Relaxed structures: Pm-3m YB6(110) on Cm InGa3N4(010) [wurtzite (11-20)]

5 cells of YB6(110) on 2 of InGa3N4(010), with [1-10] along [001]; the film is strained by +4.4% and −1.8% in the plane and +0.8% along its normal. The learned potential PET-MAD placed the film on the substrate, for up to three pairs of terminations. DFT then relaxed up to 6 Å on each side of the interface, with the rest of the substrate held and the rest of the film rigid, and the same atoms of each slab alone.

The strained slab of Pm-3m YB6(110) alone (120 B and 20 Y atoms), relaxed in r2SCAN+rVV10:
140
Lattice="5.6767 0 0 0.1027 21.3309 0 0 0 24" pbc="T T F"
B 0.826 2.156 6.818
B 0.837 3.716 6.843
B 0.846 6.422 6.819
B 0.857 7.982 6.843
B 0.867 10.689 6.818
B 0.878 12.248 6.843
B 0.887 14.955 6.818
B 0.898 16.515 6.843
B 0.908 19.221 6.819
B 0.919 20.781 6.843
Y 3.668 2.93 6.991
Y 3.69 7.197 6.991
Y 3.711 11.463 6.991
Y 3.731 15.729 6.991
Y 3.751 19.995 6.991
B 1.723 0.805 7.239
B 5.597 0.811 7.24
B 1.744 5.071 7.24
B 5.617 5.077 7.24
B 1.764 9.338 7.24
B 5.637 9.343 7.24
B 1.785 13.604 7.24
B 5.658 13.61 7.24
B 1.806 17.87 7.24
B 5.678 17.876 7.24
B 2.762 0.795 8.572
B 4.558 0.793 8.573
B 2.783 5.061 8.573
B 4.578 5.059 8.573
B 2.803 9.327 8.573
B 4.598 9.326 8.573
B 2.824 13.594 8.573
B 4.619 13.592 8.573
B 2.845 17.86 8.572
B 4.64 17.858 8.573
B 3.664 2.057 9.482
Y 0.827 2.823 9.505
B 3.677 3.786 9.478
B 3.684 6.323 9.482
Y 0.848 7.089 9.505
B 3.697 8.052 9.478
B 3.705 10.589 9.482
Y 0.868 11.356 9.505
B 3.718 12.318 9.478
B 3.725 14.855 9.482
Y 0.889 15.622 9.505
B 3.738 16.584 9.478
B 3.746 19.122 9.482
Y 0.909 19.887 9.505
B 3.759 20.85 9.478
B 2.789 0.791 10.328
B 4.529 0.788 10.329
B 2.81 5.058 10.328
B 4.55 5.054 10.329
B 2.83 9.324 10.328
B 4.57 9.32 10.329
B 2.851 13.59 10.328
B 4.591 13.586 10.329
B 2.871 17.856 10.328
B 4.611 17.853 10.329
B 1.688 0.803 11.528
B 5.631 0.807 11.529
B 1.708 5.069 11.528
B 5.651 5.073 11.529
B 1.729 9.335 11.528
B 5.672 9.339 11.529
B 1.75 13.602 11.528
B 5.692 13.605 11.529
B 1.77 17.868 11.528
B 5.713 17.871 11.529
B 0.826 2.09 12.404
B 0.837 3.799 12.404
B 0.846 6.356 12.404
B 0.858 8.065 12.404
B 0.867 10.623 12.404
B 0.878 12.332 12.404
B 0.887 14.889 12.404
B 0.899 16.598 12.404
B 0.908 19.155 12.404
B 0.919 20.864 12.404
Y 3.674 2.981 12.628
Y 3.694 7.247 12.628
Y 3.715 11.514 12.628
Y 3.735 15.78 12.628
Y 3.756 20.046 12.628
B 1.682 0.813 13.266
B 5.64 0.816 13.267
B 1.703 5.08 13.266
B 5.661 5.082 13.267
B 1.723 9.346 13.266
B 5.681 9.348 13.267
B 1.744 13.612 13.266
B 5.702 13.614 13.267
B 1.764 17.878 13.266
B 5.722 17.881 13.267
B 2.808 0.822 14.431
B 4.518 0.816 14.436
B 2.829 5.088 14.431
B 4.538 5.083 14.436
B 4.559 9.349 14.436
B 2.849 9.354 14.431
B 2.87 13.62 14.431
B 4.579 13.615 14.436
B 2.89 17.886 14.431
B 4.6 17.881 14.436
B 3.665 2.095 15.295
B 3.675 3.81 15.295
B 3.685 6.361 15.295
B 3.695 8.076 15.295
B 3.706 10.627 15.295
B 3.716 12.343 15.295
B 3.726 14.893 15.295
B 3.737 16.609 15.295
B 3.747 19.159 15.295
B 3.757 20.875 15.295
Y 0.822 2.958 15.569
Y 0.843 7.224 15.569
Y 0.863 11.491 15.569
Y 0.884 15.757 15.569
Y 0.905 20.023 15.569
B 2.821 0.822 16.204
B 4.496 0.817 16.208
B 2.842 5.088 16.204
B 4.516 5.083 16.208
B 4.537 9.349 16.208
B 2.862 9.354 16.204
B 2.883 13.62 16.204
B 4.557 13.616 16.208
B 2.903 17.887 16.204
B 4.578 17.882 16.208
B 0.09 0.822 17.138
B 1.551 0.823 17.133
B 0.111 5.088 17.138
B 1.572 5.089 17.133
B 0.131 9.354 17.138
B 1.592 9.355 17.133
B 0.152 13.621 17.138
B 1.613 13.621 17.133
B 0.172 17.887 17.138
B 1.634 17.888 17.133
